Relaxed structures from a DFT study of the perfect screw dislocation in GaP (F-43m)

They can include metastable forms and reference structures, such as a clean host or a free molecule. Learned potentials proposed many of the starting structures, and made any amorphous part.

A clean dipole's atoms and cell (144 Ga and 144 P atoms), relaxed in r2SCAN:
288
Lattice="20.3607 -18.8736 1.9275 19.8457 18.8736 -1.928 0 0 7.7104" pbc="T T T"
P 11.895 9.027 -0.901
Ga 14.124 9.788 -0.65
Ga 27.518 9.861 -0.741
P 16.371 5.859 -0.579
Ga 25.288 6.715 -0.615
P 25.288 9.075 -0.588
P 14.121 12.144 -0.586
P 23.063 5.919 -0.508
Ga 18.595 6.66 -0.504
P 18.591 9.02 -0.507
Ga 20.813 9.825 -0.484
P 20.801 12.184 -0.386
Ga 16.34 12.934 -0.414
Ga 23.02 12.989 -0.416
P 16.299 15.288 -0.198
P 22.968 15.347 -0.21
Ga 18.505 16.104 -0.133
P 1.913 -0.39 0.157
Ga 4.12 0.428 0.215
Ga 37.651 0.362 0.244
P 35.443 -0.461 0.313
Ga 12.049 -2.769 0.378
P 8.603 -0.369 0.385
P 4.088 2.782 0.419
P 30.02 -3.494 0.59
Ga 6.306 3.577 0.577
P 6.307 5.933 0.637
Ga 33.135 3.496 0.653
Ga 30.01 -5.856 0.815
Ga 30.886 0.38 0.794
P 33.124 5.862 0.772
P 30.896 2.738 0.866
Ga 8.537 6.699 0.865
Ga 10.77 9.831 0.978
Ga 9.907 -5.856 1.113
Ga 10.784 0.38 1.134
P 10.793 2.738 1.062
Ga 28.64 6.699 1.062
P 28.641 9.061 1.141
P 13.021 5.862 1.155
P 7.672 -6.646 1.309
P 9.917 -3.494 1.338
Ga 13.032 3.496 1.275
P 26.41 5.933 1.291
Ga 15.249 6.644 1.322
P 15.246 9.004 1.298
Ga 26.409 3.576 1.351
P 19.719 5.888 1.435
Ga 21.941 6.693 1.423
P 21.937 9.052 1.432
Ga 17.47 9.796 1.417
Ga 24.162 9.852 1.367
Ga 32.152 -2.769 1.549
P 28.706 -0.369 1.543
P 17.51 2.721 1.487
P 24.191 2.782 1.509
Ga 19.729 3.529 1.527
P 17.46 12.154 1.508
P 24.152 12.213 1.475
P 15.339 -0.461 1.615
Ga 19.676 12.961 1.563
Ga 5.328 -2.702 1.672
Ga 17.548 0.362 1.684
Ga 24.223 0.427 1.713
P 22.017 -0.39 1.771
P 19.63 15.318 1.763
Ga 21.837 16.135 1.763
P 19.887 -3.556 2.093
Ga 15.43 -2.796 2.103
Ga 22.095 -2.739 2.092
P 5.244 -0.365 2.119
P 38.785 -0.421 2.127
Ga 0.787 0.396 2.117
Ga 19.986 -15.345 2.328
P 17.718 -6.72 2.348
Ga 19.934 -5.912 2.293
P 13.221 -3.59 2.31
P 26.572 -3.501 2.26
Ga 28.774 -2.674 2.319
Ga 34.285 0.32 2.314
Ga 7.451 0.441 2.315
P 17.767 -16.153 2.369
P 19.976 -12.986 2.42
Ga 22.198 -12.181 2.433
P 22.195 -9.821 2.424
Ga 17.728 -9.077 2.439
P 24.409 -6.661 2.38
Ga 15.507 -12.229 2.533
Ga 24.419 -9.021 2.488
Ga 13.254 -5.941 2.529
Ga 26.637 -5.865 2.491
P 32.078 -0.514 2.525
P 34.258 2.691 2.525
P 7.434 2.794 2.521
P 15.503 -9.87 2.558
P 28.899 -9.812 2.715
Ga 32.001 6.664 2.745
P 31.137 -6.681 2.815
P 9.664 5.901 2.842
Ga 11.028 -9.043 2.877
Ga 9.654 3.541 2.915
Ga 29.757 3.54 2.868
P 29.767 5.901 2.941
P 11.033 -6.681 2.969
Ga 11.898 6.664 3.037
P 11.895 9.027 2.954
Ga 27.518 9.861 3.114
Ga 25.288 6.715 3.24
Ga 14.124 9.788 3.205
Ga 6.534 -5.865 3.292
Ga 33.357 -5.941 3.254
P 11.975 -0.513 3.258
P 14.155 2.691 3.258
P 27.537 2.794 3.262
P 16.371 5.86 3.276
P 23.063 5.919 3.347
P 18.591 9.02 3.348
P 25.288 9.075 3.268
P 14.121 12.144 3.269
Ga 16.378 3.497 3.379
Ga 23.07 3.561 3.431
Ga 18.595 6.66 3.352
Ga 20.813 9.825 3.371
Ga 16.34 12.934 3.441
Ga 23.02 12.989 3.439
P 33.324 -3.59 3.473
P 6.469 -3.501 3.523
Ga 8.671 -2.673 3.465
Ga 14.182 0.32 3.469
Ga 27.554 0.441 3.468
P 20.853 2.752 3.475
P 20.801 12.184 3.47
P 22.968 15.347 3.645
Ga 35.533 -2.796 3.681
P 18.682 -0.421 3.656
P 25.347 -0.365 3.664
Ga 20.891 0.395 3.667
P 16.299 15.288 3.657
Ga 18.505 16.104 3.723
Ga 18.762 -2.769 3.988
P 1.913 -0.39 4.012
P 16.557 -3.585 4.054
P 23.225 -3.526 4.065
Ga 25.431 -2.702 4.111
Ga 4.12 0.427 4.07
Ga 37.651 0.362 4.099
P 21.111 -16.121 4.235
P 21.058 -6.69 4.241
Ga 12.049 -2.769 4.234
P 35.443 -0.461 4.168
P 8.602 -0.369 4.24
Ga 16.636 -15.377 4.332
Ga 23.327 -15.312 4.28
Ga 21.071 -9.049 4.34
Ga 16.597 -5.939 4.269
Ga 23.278 -5.884 4.272
P 4.088 2.782 4.274
P 16.628 -13.014 4.434
P 23.321 -12.954 4.364
Ga 18.852 -12.213 4.359
P 18.849 -9.853 4.363
P 25.546 -9.798 4.443
P 14.378 -6.729 4.442
P 30.02 -3.494 4.445
Ga 6.306 3.576 4.432
Ga 25.545 -12.158 4.471
Ga 14.382 -9.085 4.506
P 27.776 -6.647 4.474
Ga 33.135 3.496 4.508
P 6.307 5.933 4.492
Ga 27.776 -9.012 4.597
Ga 30.887 0.38 4.649
P 33.124 5.862 4.627
Ga 30.011 -5.857 4.67
P 30.896 2.737 4.721
Ga 8.537 6.699 4.721
P 12.152 -9.847 4.756
Ga 10.77 9.831 4.833
P 10.793 2.738 4.917
Ga 28.64 6.699 4.917
Ga 9.907 -5.856 4.968
Ga 10.783 0.38 4.989
P 13.021 5.862 5.011
P 28.641 9.061 4.996
Ga 13.032 3.496 5.13
P 26.41 5.933 5.146
P 7.672 -6.647 5.164
P 9.917 -3.494 5.193
Ga 26.409 3.576 5.206
Ga 15.249 6.644 5.177
P 15.246 9.004 5.153
Ga 24.162 9.852 5.222
P 17.51 2.721 5.342
P 19.719 5.888 5.29
Ga 21.941 6.693 5.278
P 21.937 9.052 5.287
Ga 17.47 9.796 5.272
P 24.152 12.213 5.331
Ga 32.153 -2.769 5.405
P 28.706 -0.369 5.398
P 24.191 2.782 5.364
Ga 19.729 3.529 5.383
P 17.46 12.154 5.363
Ga 19.676 12.961 5.418
Ga 5.328 -2.702 5.527
P 15.339 -0.461 5.47
Ga 17.548 0.362 5.539
P 22.017 -0.39 5.626
Ga 24.223 0.427 5.568
P 19.63 15.318 5.618
Ga 21.837 16.135 5.619
P 19.887 -3.556 5.948
Ga 22.095 -2.739 5.947
Ga 15.43 -2.796 5.958
P 5.244 -0.365 5.975
P 38.785 -0.422 5.982
Ga 0.787 0.396 5.972
Ga 19.934 -5.912 6.148
P 26.572 -3.501 6.115
P 17.767 -16.153 6.224
Ga 19.986 -15.345 6.183
P 17.718 -6.72 6.203
P 24.409 -6.661 6.235
P 13.221 -3.59 6.165
Ga 28.774 -2.674 6.174
Ga 34.286 0.32 6.169
Ga 7.451 0.441 6.17
P 19.976 -12.986 6.276
Ga 22.198 -12.181 6.288
P 22.195 -9.821 6.279
Ga 17.728 -9.077 6.294
Ga 24.419 -9.021 6.344
Ga 26.637 -5.865 6.346
Ga 15.507 -12.229 6.389
P 15.503 -9.87 6.413
Ga 13.253 -5.941 6.384
P 32.079 -0.514 6.38
P 34.258 2.691 6.38
P 7.434 2.794 6.376
P 28.899 -9.812 6.57
Ga 32.001 6.664 6.601
Ga 11.027 -9.043 6.733
P 31.137 -6.681 6.67
Ga 29.757 3.54 6.723
P 9.664 5.901 6.698
P 11.033 -6.681 6.824
Ga 9.654 3.54 6.77
P 29.767 5.901 6.796
Ga 11.898 6.664 6.893
Ga 6.534 -5.865 7.147
Ga 33.357 -5.941 7.109
P 11.976 -0.514 7.114
P 14.155 2.691 7.113
P 27.537 2.794 7.118
Ga 16.378 3.497 7.234
P 33.324 -3.59 7.328
Ga 8.671 -2.674 7.319
Ga 14.182 0.32 7.324
Ga 27.554 0.441 7.323
P 20.854 2.752 7.331
Ga 23.07 3.561 7.286
P 6.469 -3.501 7.378
Ga 35.533 -2.796 7.536
P 18.682 -0.421 7.512
P 25.347 -0.366 7.519
Ga 20.891 0.396 7.522
Ga 18.762 -2.769 7.843
P 16.557 -3.585 7.909
P 23.225 -3.526 7.92
Ga 25.431 -2.702 7.966
P 21.111 -16.121 8.09
Ga 23.327 -15.312 8.135
P 21.058 -6.69 8.096
Ga 16.597 -5.939 8.125
Ga 23.278 -5.884 8.127
Ga 16.636 -15.377 8.187
P 23.321 -12.954 8.219
Ga 18.852 -12.213 8.214
P 18.849 -9.853 8.218
Ga 21.071 -9.049 8.195
P 16.628 -13.014 8.29
Ga 25.545 -12.158 8.326
P 25.546 -9.798 8.298
P 14.378 -6.729 8.297
P 27.775 -6.647 8.329
Ga 14.382 -9.085 8.361
Ga 27.776 -9.012 8.452
P 12.152 -9.847 8.612

A clean dipole's atoms and cell (144 Ga and 144 P atoms), relaxed in r2SCAN:
288
Lattice="20.4179 -18.8984 1.9269 19.8643 18.8984 -1.9277 0 0 7.7104" pbc="T T T"
Ga 28.945 9.836 -0.939
P 13.311 8.983 -0.713
P 26.705 9.098 -0.728
Ga 13.306 6.624 -0.644
Ga 15.535 9.786 -0.571
Ga 24.451 13.034 -0.573
P 17.797 5.888 -0.481
P 24.483 5.943 -0.541
Ga 20.018 6.696 -0.466
P 20.008 9.057 -0.507
Ga 22.233 9.864 -0.546
P 15.533 12.147 -0.537
P 22.224 12.227 -0.487
Ga 17.753 12.956 -0.453
Ga 17.826 3.53 -0.34
P 17.732 15.316 -0.311
Ga 19.944 16.136 -0.284
Ga 39.157 0.386 0.023
P 19.873 18.491 -0.029
Ga 5.565 0.459 0.097
Ga 28.858 0.523 0.232
P 24.704 -3.514 0.378
Ga 13.577 -2.843 0.368
P 5.476 2.806 0.37
Ga 34.588 3.469 0.408
Ga 26.928 -2.699 0.466
P 32.367 2.63 0.565
Ga 7.701 3.555 0.609
Ga 11.35 -6.054 0.742
P 11.395 -3.735 0.662
P 7.701 5.926 0.712
P 29.223 -6.677 0.815
Ga 30.079 6.684 0.866
P 30.083 9.048 0.942
Ga 9.933 6.671 1.03
P 9.939 9.037 0.952
P 9.089 -6.701 1.072
Ga 31.441 -5.905 1.157
P 31.42 -3.509 1.249
Ga 27.831 3.672 1.243
P 27.826 6.002 1.167
Ga 12.179 9.783 1.168
Ga 25.59 9.883 1.24
P 12.238 2.679 1.296
P 14.439 5.857 1.327
P 25.591 12.25 1.309
Ga 16.665 6.656 1.424
Ga 23.365 6.727 1.394
P 16.657 9.018 1.374
P 23.36 9.089 1.366
Ga 18.881 9.824 1.422
Ga 14.405 12.932 1.376
P 4.555 -3.5 1.519
Ga 33.666 -2.809 1.524
Ga 6.767 -2.663 1.452
P 10.303 -0.553 1.503
P 25.628 2.797 1.52
Ga 14.454 3.494 1.471
P 21.142 5.918 1.47
P 18.871 12.185 1.47
Ga 21.092 12.994 1.464
P 18.95 2.741 1.623
Ga 21.164 3.557 1.607
P 21.059 15.352 1.616
P 33.525 -0.458 1.827
Ga 12.441 0.354 1.846
Ga 25.588 0.426 1.828
P 23.407 -0.38 1.912
Ga 2.199 0.421 1.926
Ga 19.029 0.388 1.9
Ga 35.771 0.358 1.927
P 16.824 -0.434 1.95
P 6.686 -0.324 2.005
P 19.226 -16.156 2.201
Ga 21.44 -15.337 2.217
P 21.336 -3.547 2.203
Ga 16.886 -2.791 2.19
Ga 23.549 -2.727 2.242
P 19.146 -6.717 2.35
P 14.673 -3.605 2.315
P 35.729 2.706 2.29
Ga 4.362 3.586 2.31
P 21.416 -12.977 2.35
Ga 16.936 -12.251 2.393
Ga 23.639 -12.172 2.424
P 16.931 -9.887 2.445
Ga 19.156 -9.078 2.397
Ga 14.683 -5.964 2.443
Ga 21.368 -5.906 2.355
P 14.709 -13.059 2.487
P 23.636 -9.809 2.453
P 25.865 -6.64 2.511
P 28.129 -3.484 2.527
Ga 10.197 -2.801 2.499
Ga 25.862 -9.002 2.583
P 8.825 2.885 2.623
Ga 31.219 3.494 2.625
Ga 12.458 -9.109 2.652
P 12.461 -6.753 2.667
Ga 28.105 -5.861 2.687
P 31.221 5.865 2.723
Ga 8.744 0.564 2.896
Ga 28.885 0.562 2.85
Ga 28.95 9.853 2.919
P 11.079 5.871 3.024
P 32.601 -6.758 3.079
Ga 7.964 -5.863 3.059
P 28.966 2.883 3.124
Ga 11.078 3.498 3.121
Ga 26.71 6.738 3.144
P 13.299 9.017 3.146
P 26.712 9.099 3.14
P 7.988 -3.486 3.22
Ga 30.338 -2.8 3.247
Ga 13.308 6.65 3.214
P 24.485 5.949 3.316
P 20.006 9.05 3.347
Ga 15.53 9.798 3.284
Ga 22.231 9.857 3.309
P 15.522 12.16 3.318
Ga 24.449 13.026 3.276
P 34.814 -3.607 3.431
Ga 24.504 3.588 3.437
P 17.79 5.877 3.374
Ga 20.013 6.689 3.388
P 22.224 12.219 3.366
Ga 17.745 12.964 3.404
Ga 3.408 -2.724 3.505
P 15.59 2.702 3.457
Ga 17.812 3.516 3.516
P 17.717 15.325 3.547
Ga 37.027 -2.792 3.555
P 22.289 2.777 3.552
Ga 19.931 16.142 3.576
P 26.827 -0.326 3.742
P 3.266 -0.378 3.835
P 20.15 -0.406 3.848
P 36.964 -0.435 3.795
Ga 15.631 0.356 3.819
Ga 22.341 0.422 3.82
Ga 39.17 0.387 3.846
P 19.846 18.497 3.839
P 13.384 -0.459 3.919
Ga 5.447 0.427 3.919
Ga 32.582 0.354 3.901
P 22.565 -16.123 4.121
P 18.009 -3.581 4.13
Ga 20.221 -2.761 4.103
Ga 18.089 -15.381 4.158
P 24.695 -3.5 4.229
Ga 13.525 -2.809 4.222
P 30.444 -0.553 4.244
P 5.487 2.798 4.227
P 18.066 -13.019 4.3
Ga 20.29 -12.207 4.286
P 20.282 -9.845 4.327
P 22.5 -6.673 4.307
Ga 18.031 -5.941 4.272
Ga 26.908 -2.664 4.295
Ga 34.595 3.494 4.28
P 24.76 -12.954 4.357
Ga 15.814 -9.11 4.389
Ga 22.508 -9.037 4.364
P 15.811 -6.75 4.356
Ga 24.726 -5.864 4.395
Ga 13.59 -12.269 4.46
Ga 26.984 -12.167 4.529
P 13.591 -9.912 4.53
P 26.984 -9.809 4.533
P 11.279 -3.51 4.498
P 32.379 2.679 4.452
Ga 7.69 3.672 4.505
Ga 11.3 -5.905 4.591
P 7.684 6.003 4.581
P 29.23 -6.701 4.673
Ga 30.074 6.67 4.714
Ga 29.221 -9.061 4.754
P 9.942 9.048 4.81
P 30.08 9.037 4.79
P 9.081 -6.676 4.933
Ga 9.938 6.684 4.884
Ga 31.491 -6.054 5.004
P 27.842 5.926 5.033
P 31.535 -3.735 5.084
Ga 27.842 3.555 5.137
Ga 12.179 9.79 5.056
Ga 25.579 9.888 5.093
P 12.226 2.631 5.18
P 14.433 5.839 5.179
P 16.656 9.014 5.224
P 23.355 9.084 5.222
P 25.575 12.246 5.168
Ga 14.405 12.928 5.246
Ga 6.787 -2.699 5.28
Ga 14.447 3.47 5.334
P 21.138 5.919 5.324
Ga 16.66 6.649 5.278
Ga 23.36 6.723 5.251
Ga 18.881 9.823 5.274
P 18.874 12.186 5.319
Ga 21.097 12.997 5.316
P 4.562 -3.514 5.367
Ga 33.717 -2.844 5.378
P 25.617 2.806 5.376
Ga 8.716 0.522 5.514
P 18.948 2.741 5.474
Ga 21.163 3.56 5.458
P 21.07 15.359 5.464
Ga 25.706 0.46 5.649
P 33.782 -0.487 5.7
P 16.819 -0.441 5.746
Ga 19.015 0.385 5.723
P 6.579 -0.373 5.793
P 23.489 -0.365 5.763
Ga 2.191 0.421 5.812
Ga 35.933 0.363 5.787
Ga 12.353 0.318 5.915
Ga 16.878 -2.795 6.03
P 19.226 -16.158 6.05
Ga 21.44 -15.343 6.067
P 14.667 -3.613 6.138
P 21.347 -3.539 6.066
Ga 23.562 -2.714 6.104
P 35.758 2.704 6.139
P 21.417 -12.982 6.203
P 19.152 -6.71 6.21
Ga 21.375 -5.9 6.213
Ga 4.358 3.585 6.15
Ga 16.942 -12.241 6.252
Ga 23.64 -12.175 6.279
P 16.936 -9.878 6.305
P 23.632 -9.815 6.307
Ga 19.16 -9.072 6.256
Ga 14.681 -5.972 6.284
P 14.717 -13.042 6.354
Ga 25.861 -9.024 6.433
P 25.854 -6.661 6.36
P 28.089 -3.515 6.351
P 8.821 2.761 6.413
Ga 12.453 -9.115 6.473
P 12.453 -6.755 6.462
Ga 28.085 -5.878 6.53
P 30.431 -0.571 6.548
Ga 31.181 3.502 6.507
Ga 10.197 -2.895 6.567
P 31.206 5.871 6.583
Ga 7.944 -5.875 6.927
Ga 30.337 -2.896 6.889
P 10.29 -0.57 6.909
P 11.066 5.865 6.874
P 32.595 -6.75 6.994
P 28.963 2.763 7.045
Ga 11.04 3.498 6.951
Ga 26.702 6.744 6.972
P 7.948 -3.513 7.106
P 34.808 -3.611 7.319
P 15.615 2.709 7.318
Ga 24.498 3.583 7.308
Ga 37.02 -2.795 7.427
Ga 3.422 -2.716 7.353
P 22.281 2.776 7.404
Ga 32.493 0.317 7.541
Ga 22.331 0.42 7.646
P 3.348 -0.367 7.694
P 20.123 -0.402 7.691
P 26.72 -0.373 7.664
P 36.961 -0.441 7.712
Ga 15.791 0.366 7.67
P 13.641 -0.486 7.756
P 22.559 -16.121 7.98
Ga 18.103 -15.371 8.014
P 17.993 -3.575 7.983
Ga 20.208 -2.757 7.954
Ga 20.295 -12.205 8.139
Ga 18.021 -5.936 8.126
P 18.074 -13.013 8.154
P 24.761 -12.952 8.215
P 20.286 -9.845 8.181
Ga 15.805 -9.104 8.246
Ga 22.51 -9.039 8.22
P 15.798 -6.741 8.212
P 22.501 -6.678 8.163
Ga 13.578 -12.254 8.319
Ga 24.727 -5.874 8.25
Ga 26.981 -12.147 8.413
P 13.572 -9.885 8.386
P 26.986 -9.791 8.402
Ga 29.228 -9.047 8.613

A clean dipole's atoms and cell (144 Ga and 144 P atoms), relaxed in r2SCAN:
288
Lattice="20.5978 -18.9073 1.9277 19.726 18.9073 -1.9279 0 0 7.7104" pbc="T T T"
P 11.885 8.999 -0.855
Ga 14.148 9.651 -0.65
Ga 27.556 9.958 -0.665
Ga 25.31 6.781 -0.61
P 14.186 11.968 -0.56
P 23.086 5.95 -0.533
Ga 18.592 6.649 -0.536
P 18.583 9.016 -0.494
P 25.315 9.149 -0.544
Ga 20.805 9.842 -0.451
P 20.767 12.205 -0.3
Ga 16.348 12.901 -0.345
Ga 22.977 13.05 -0.294
P 16.36 15.264 -0.061
P 22.826 15.397 0.042
Ga 18.497 16.129 0.039
P 1.873 -0.375 0.323
P 33.715 -3.79 0.402
Ga 37.712 0.345 0.421
Ga 4.087 0.446 0.387
P 35.497 -0.494 0.547
P 4.052 2.81 0.511
P 10.486 -3.541 0.582
P 8.495 -0.284 0.587
Ga 6.258 3.654 0.65
Ga 28.505 -2.45 0.774
Ga 10.727 0.42 0.809
Ga 33.174 3.491 0.765
P 33.178 5.854 0.814
Ga 8.499 6.748 0.789
Ga 10.133 -5.879 0.891
P 10.762 2.779 0.867
Ga 30.229 -5.897 1.021
Ga 10.74 9.799 1.03
Ga 30.907 0.458 1.096
P 30.929 2.806 1.05
P 13.013 5.847 1.111
Ga 28.662 6.744 1.144
Ga 13.006 3.481 1.154
P 28.659 9.107 1.211
P 30.44 -3.547 1.307
P 28.661 -0.186 1.307
Ga 26.427 3.64 1.305
P 26.422 5.996 1.299
Ga 15.249 6.603 1.295
P 15.247 8.961 1.326
P 7.864 -6.567 1.423
P 15.294 -0.536 1.409
P 17.506 2.684 1.38
P 24.216 2.808 1.417
Ga 19.733 3.517 1.435
P 19.727 5.883 1.394
Ga 21.952 6.713 1.401
Ga 17.465 9.776 1.444
Ga 24.169 9.919 1.411
Ga 17.527 0.316 1.519
Ga 24.252 0.443 1.518
P 21.946 9.078 1.456
P 22.039 -0.377 1.601
P 17.439 12.138 1.589
P 24.146 12.281 1.574
Ga 19.643 12.974 1.662
P 26.611 -3.451 1.789
P 19.967 -3.58 1.9
Ga 22.147 -2.731 1.854
P 19.531 15.327 1.957
Ga 21.711 16.176 2.003
Ga 15.501 -2.838 2.087
Ga 5.305 -2.679 2.108
Ga 20.079 -5.933 2.195
P 17.875 -6.769 2.268
P 24.583 -6.626 2.28
Ga 26.807 -5.774 2.316
P 38.871 -0.438 2.294
P 5.195 -0.324 2.317
Ga 0.755 0.407 2.28
Ga 20.177 -15.38 2.421
P 22.384 -9.827 2.4
Ga 17.902 -9.13 2.413
Ga 24.606 -8.989 2.442
P 17.953 -16.203 2.481
P 20.167 -13.017 2.462
Ga 22.392 -12.191 2.456
P 15.684 -9.945 2.53
Ga 7.397 0.488 2.499
Ga 36.527 3.468 2.507
P 26.855 -12.903 2.57
Ga 15.688 -12.302 2.56
P 29.094 -9.797 2.647
Ga 13.424 -6.09 2.612
Ga 11.418 -2.742 2.61
Ga 34.269 0.287 2.567
P 34.289 2.667 2.647
P 7.39 2.849 2.577
P 33.647 -3.772 2.672
Ga 11.176 -9.109 2.828
P 11.176 -6.756 2.804
P 11.829 -0.405 2.791
Ga 9.631 3.583 2.762
P 9.634 5.946 2.751
Ga 32.039 6.638 2.783
P 31.338 -6.756 2.981
P 31.991 -0.403 2.993
Ga 29.79 3.577 3.022
P 29.792 5.938 3.033
Ga 11.883 6.654 3
P 11.874 9.019 2.996
P 13.485 -3.773 3.111
P 14.127 2.661 3.137
Ga 33.586 -6.09 3.172
Ga 31.58 -2.741 3.173
Ga 14.106 0.283 3.217
P 27.55 2.846 3.207
P 16.38 5.808 3.227
Ga 25.301 6.791 3.241
Ga 14.093 9.805 3.204
Ga 27.539 9.945 3.19
Ga 27.558 0.486 3.285
Ga 16.371 3.446 3.278
Ga 23.093 3.585 3.345
P 23.082 5.951 3.321
Ga 18.6 6.639 3.319
P 25.3 9.151 3.31
P 14.064 12.201 3.292
P 20.872 2.766 3.377
P 18.596 9.002 3.362
Ga 20.814 9.832 3.403
Ga 6.645 -5.774 3.467
P 18.707 -0.434 3.49
P 25.357 -0.326 3.467
Ga 20.915 0.408 3.503
Ga 16.296 12.937 3.51
P 20.78 12.191 3.554
Ga 22.988 13.035 3.555
Ga 35.662 -2.838 3.696
Ga 25.467 -2.68 3.676
P 23.262 -3.512 3.815
Ga 18.932 -2.776 3.817
P 16.114 15.291 3.757
P 16.795 -3.643 3.917
P 22.806 15.377 3.895
Ga 18.346 16.125 3.876
P 6.449 -3.451 3.995
P 21.203 -6.703 4.156
Ga 16.783 -6.006 4.201
Ga 23.414 -5.859 4.15
P 1.878 -0.376 4.184
P 21.311 -16.142 4.334
Ga 21.241 -9.066 4.308
Ga 37.689 0.315 4.26
Ga 4.091 0.444 4.266
Ga 23.532 -15.322 4.366
P 23.524 -12.955 4.39
Ga 19.029 -12.258 4.394
P 19.02 -9.892 4.35
P 25.749 -9.749 4.402
P 14.621 -6.941 4.416
P 28.025 -6.564 4.361
P 35.456 -0.536 4.374
P 4.055 2.81 4.368
P 16.8 -13.067 4.486
Ga 25.742 -12.112 4.47
Ga 14.582 -9.259 4.506
Ga 27.993 -8.945 4.522
P 10.279 -3.546 4.477
P 8.499 -0.186 4.477
Ga 6.266 3.644 4.479
P 6.263 6 4.486
Ga 33.168 3.483 4.633
Ga 8.504 6.751 4.64
P 12.319 -9.914 4.712
Ga 10.746 0.457 4.687
P 10.767 2.806 4.732
P 33.174 5.849 4.677
Ga 10.067 -5.895 4.763
Ga 30.295 -5.877 4.893
P 30.924 2.779 4.918
Ga 10.753 9.809 4.898
Ga 8.344 -2.45 5.01
Ga 30.889 0.42 4.975
Ga 13.012 3.493 5.015
P 13.016 5.856 4.965
Ga 28.665 6.755 4.995
Ga 26.422 3.657 5.134
P 26.422 6.009 5.14
Ga 15.252 6.61 5.116
P 15.25 8.969 5.118
P 28.668 9.12 5.059
P 30.648 -3.54 5.202
P 15.335 -0.495 5.238
P 28.657 -0.284 5.197
P 17.517 2.702 5.238
P 7.822 -6.587 5.286
P 24.215 2.812 5.272
Ga 19.74 3.524 5.293
P 19.729 5.885 5.256
Ga 21.952 6.709 5.26
P 21.94 9.071 5.318
Ga 17.466 9.784 5.283
Ga 24.159 9.902 5.275
P 13.553 -3.791 5.382
Ga 17.55 0.344 5.367
Ga 24.249 0.447 5.396
P 17.442 12.146 5.41
P 24.123 12.258 5.441
P 22.035 -0.375 5.46
Ga 19.649 12.98 5.501
P 26.535 -3.518 5.633
Ga 15.634 -2.806 5.747
Ga 22.145 -2.729 5.723
P 19.956 -3.572 5.808
P 19.52 15.335 5.758
Ga 21.709 16.178 5.843
Ga 5.257 -2.728 5.95
Ga 28.608 -2.509 6.006
P 24.558 -6.649 6.127
Ga 20.084 -5.927 6.065
P 38.842 -0.436 6.148
Ga 0.739 0.395 6.131
P 22.374 -9.839 6.249
P 17.877 -6.762 6.156
Ga 26.778 -5.826 6.167
P 5.222 -0.343 6.176
P 17.941 -16.225 6.324
Ga 20.168 -15.393 6.274
P 20.161 -13.029 6.312
Ga 22.385 -12.201 6.307
Ga 17.901 -9.124 6.284
Ga 24.594 -9.005 6.295
Ga 13.448 -6.052 6.253
Ga 11.588 -2.786 6.294
P 15.685 -9.94 6.449
Ga 34.288 0.259 6.427
Ga 7.396 0.594 6.38
P 7.374 2.92 6.446
Ga 36.535 3.441 6.359
Ga 15.685 -12.299 6.452
P 29.104 -9.789 6.506
P 34.297 2.646 6.502
P 11.21 -6.74 6.622
P 11.863 -0.433 6.634
Ga 9.63 3.597 6.624
P 9.632 5.953 6.609
Ga 32.048 6.663 6.638
Ga 11.189 -9.097 6.667
P 31.372 -6.74 6.872
P 32.024 -0.435 6.861
Ga 29.795 3.603 6.869
P 29.799 5.961 6.885
Ga 11.88 6.646 6.857
P 14.135 2.652 6.992
P 27.539 2.923 7.048
Ga 14.127 0.263 7.067
Ga 27.559 0.596 7.114
Ga 16.367 3.463 7.133
P 16.364 5.837 7.082
Ga 33.61 -6.052 7.241
Ga 31.749 -2.787 7.2
P 20.87 2.756 7.234
Ga 23.093 3.585 7.202
Ga 6.616 -5.825 7.328
P 18.683 -0.439 7.346
P 25.384 -0.341 7.318
Ga 20.902 0.394 7.364
Ga 25.419 -2.727 7.544
Ga 8.446 -2.509 7.489
P 23.242 -3.528 7.672
Ga 18.784 -2.784 7.691
Ga 35.796 -2.805 7.748
P 16.551 -3.617 7.81
P 6.373 -3.518 7.861
P 21.216 -6.715 8.013
Ga 23.423 -5.87 8.012
Ga 16.732 -5.97 8.057
P 21.303 -16.15 8.188
Ga 23.527 -15.323 8.22
P 23.516 -12.958 8.245
Ga 19.036 -12.268 8.247
P 19.031 -9.905 8.204
Ga 21.249 -9.075 8.164
P 27.984 -6.589 8.209
P 16.816 -13.102 8.338
Ga 25.74 -12.131 8.322
P 25.737 -9.766 8.255
P 14.501 -6.704 8.275
Ga 14.53 -9.099 8.363
Ga 27.975 -8.966 8.376
P 12.311 -9.882 8.571
